Relaxed crystal structures

Y4PtTe5 (C2/m), relaxed in r2SCAN+rVV10:
{"group": "C2/m", "cell": {"a": 18.696, "b": 4.259, "c": 8.546, "beta": 104.66}, "sites": [["Pt", "2a", 0, 0, 0], ["Y", "4i", 0.5029, 0, 0.2476], ["Y", "4i", 0.1693, 0, 0.0983], ["Te", "2c", 0, 0, 0.5], ["Te", "4i", 0.666, 0, 0.3416], ["Te", "4i", 0.6631, 0, 0.8346]]}

Y2Te3 (C2/m), relaxed in r2SCAN+rVV10:
{"group": "C2/m", "cell": {"a": 18.947, "b": 4.346, "c": 8.81, "beta": 105.05}, "sites": [["Te", "2a", 0, 0, 0], ["Y", "4i", 0.5059, 0, 0.2628], ["Y", "4i", 0.1761, 0, 0.1079], ["Te", "2c", 0, 0, 0.5], ["Te", "4i", 0.6671, 0, 0.3396], ["Te", "4i", 0.6609, 0, 0.8474]]}

In4GaTe5 (Cm), relaxed in r2SCAN+rVV10:
{"group": "Cm", "cell": {"a": 36.964, "b": 4.26, "c": 9.169, "beta": 105.94}, "sites": [["Ga", "2a", 0.0093, 0, 0.64], ["Ga", "2a", 0.9904, 0, 0.3611], ["In", "2a", 0.21, 0, 0.6534], ["In", "2a", 0.1883, 0, 0.3381], ["In", "2a", 0.4133, 0, 0.6596], ["In", "2a", 0.3918, 0, 0.3462], ["In", "2a", 0.6117, 0, 0.6528], ["In", "2a", 0.5904, 0, 0.3396], ["In", "2a", 0.8131, 0, 0.6596], ["In", "2a", 0.7916, 0, 0.3445], ["Te", "2a", 0.9599, 0, 0.8056], ["Te", "2a", 0.9182, 0, 0.1989], ["Te", "2a", 0.1548, 0, 0.8167], ["Te", "2a", 0.1106, 0, 0.1732], ["Te", "2a", 0.3576, 0, 0.8198], ["Te", "2a", 0.3143, 0, 0.1844], ["Te", "2a", 0.5495, 0, 0.7791], ["Te", "2a", 0.5109, 0, 0.2194], ["Te", "2a", 0.7552, 0, 0.8093], ["Te", "2a", 0.7137, 0, 0.1865]]}

Y4PoTe5 (F222), relaxed in r2SCAN+rVV10:
{"group": "F222", "cell": {"a": 12.383, "b": 8.679, "c": 26.037}, "sites": [["Y", "8g", 0, 0, 0.0836], ["Y", "8g", 0, 0, 0.2504], ["Y", "8h", 0.25, 0.25, 0.1673], ["Y", "8h", 0.25, 0.25, 0.9995], ["Po", "8f", 0, 0.2644, 0], ["Te", "8i", 0.25, -0.0029, 0.25], ["Te", "16k", 0.0011, 0.2504, 0.3329], ["Te", "16k", 0.2481, -0.0008, 0.9168]]}

Y4PoTe5 (Fdd2), relaxed in r2SCAN+rVV10:
{"group": "Fdd2", "cell": {"a": 26.04, "b": 12.381, "c": 8.676}, "sites": [["Y", "16b", 0.0832, 0.0002, 0], ["Y", "16b", 0.2504, 0.0027, -0.0016], ["Po", "8a", 0, 0, 0.2654], ["Te", "8a", 0, 0, 0.7479], ["Te", "16b", 0.3332, 0.0013, 0.2496], ["Te", "16b", 0.333, 0.9983, 0.7486]]}

La4PoTe5 (Pmc21), relaxed in r2SCAN+rVV10:
{"group": "Pmc2_1", "cell": {"a": 4.549, "b": 12.159, "c": 12.506}, "sites": [["La", "2a", 0, 0.0623, 0.99], ["La", "2b", 0.5, 0.4338, 0.0152], ["La", "2a", 0, 0.2498, 0.306], ["La", "2b", 0.5, 0.2437, 0.6994], ["Po", "2a", 0, 0.6262, 0.0491], ["Te", "2b", 0.5, 0.8751, 0.9572], ["Te", "2a", 0, 0.3058, 0.8817], ["Te", "2b", 0.5, 0.1914, 0.1226], ["Te", "2a", 0, 0.9536, 0.2311], ["Te", "2b", 0.5, 0.5512, 0.7757]]}

Ac4PoTe5 (Pmc21), relaxed in r2SCAN+rVV10:
{"group": "Pmc2_1", "cell": {"a": 4.71, "b": 12.479, "c": 12.899}, "sites": [["Ac", "2a", 0, 0.0616, 0.99], ["Ac", "2b", 0.5, 0.4348, 0.0118], ["Ac", "2a", 0, 0.2522, 0.3046], ["Ac", "2b", 0.5, 0.2418, 0.6974], ["Po", "2a", 0, 0.6268, 0.0483], ["Te", "2b", 0.5, 0.8746, 0.9548], ["Te", "2a", 0, 0.3052, 0.8801], ["Te", "2b", 0.5, 0.1921, 0.1209], ["Te", "2a", 0, 0.9554, 0.2304], ["Te", "2b", 0.5, 0.5491, 0.7729]]}

Ac4PoTe5 (Pmc21), relaxed in r2SCANh:
{"group": "Pmc2_1", "cell": {"a": 4.702, "b": 12.584, "c": 13.001}, "sites": [["Ac", "2a", 0, 0.0636, 0.989], ["Ac", "2b", 0.5, 0.4363, 0.01], ["Ac", "2a", 0, 0.2551, 0.3068], ["Ac", "2b", 0.5, 0.2518, 0.6926], ["Te", "2a", 0, 0.6235, 0.0444], ["Te", "2b", 0.5, 0.8737, 0.9549], ["Te", "2a", 0, 0.3062, 0.8791], ["Te", "2b", 0.5, 0.195, 0.1206], ["Po", "2a", 0, 0.952, 0.2282], ["Te", "2b", 0.5, 0.5478, 0.7709]]}

Ac4PoTe5 (P21/c), relaxed in r2SCAN+rVV10:
{"group": "P2_1/c", "cell": {"a": 9.422, "b": 12.473, "c": 12.901, "beta": 90.01}, "sites": [["Ac", "4e", 0.1271, 0.3136, 0.9891], ["Ac", "4e", 0.623, 0.313, 0.9891], ["Ac", "4e", 0.1265, 0.5038, 0.3017], ["Ac", "4e", 0.6234, 0.5063, 0.3053], ["Po", "4e", 0.1248, 0.8766, 0.0463], ["Te", "4e", 0.6251, 0.8758, 0.0471], ["Te", "4e", 0.126, 0.5569, 0.8798], ["Te", "4e", 0.6239, 0.5563, 0.8794], ["Te", "4e", 0.1253, 0.2032, 0.2287], ["Te", "4e", 0.6249, 0.2033, 0.2287]]}

Y4PoTe5 (Cm), relaxed in r2SCAN+rVV10:
{"group": "Cm", "cell": {"a": 7.556, "b": 13.017, "c": 7.556, "beta": 110.12}, "sites": [["Y", "2a", 0.5, 0, 0], ["Y", "2a", -0.005, 0, 0.506], ["Y", "4b", -0.0041, 0.3335, 0.501], ["Po", "2a", 0.2315, 0, 0.2339], ["Te", "2a", 0.7468, 0, 0.7549], ["Te", "4b", 0.244, 0.3338, 0.2525], ["Te", "4b", 0.75, 0.3331, 0.7516]]}

Y4PoTe5 (Pmc21), relaxed in r2SCAN+rVV10:
{"group": "Pmc2_1", "cell": {"a": 4.274, "b": 11.866, "c": 12.042}, "sites": [["Y", "2a", 0, 0.0625, 0.989], ["Y", "2b", 0.5, 0.4372, 0.0239], ["Y", "2a", 0, 0.2493, 0.3117], ["Y", "2b", 0.5, 0.2597, 0.7022], ["Te", "2a", 0, 0.6241, 0.0483], ["Te", "2b", 0.5, 0.8727, 0.9648], ["Te", "2a", 0, 0.3061, 0.8896], ["Te", "2b", 0.5, 0.1947, 0.1247], ["Po", "2a", 0, 0.9444, 0.2293], ["Te", "2b", 0.5, 0.5545, 0.7827]]}
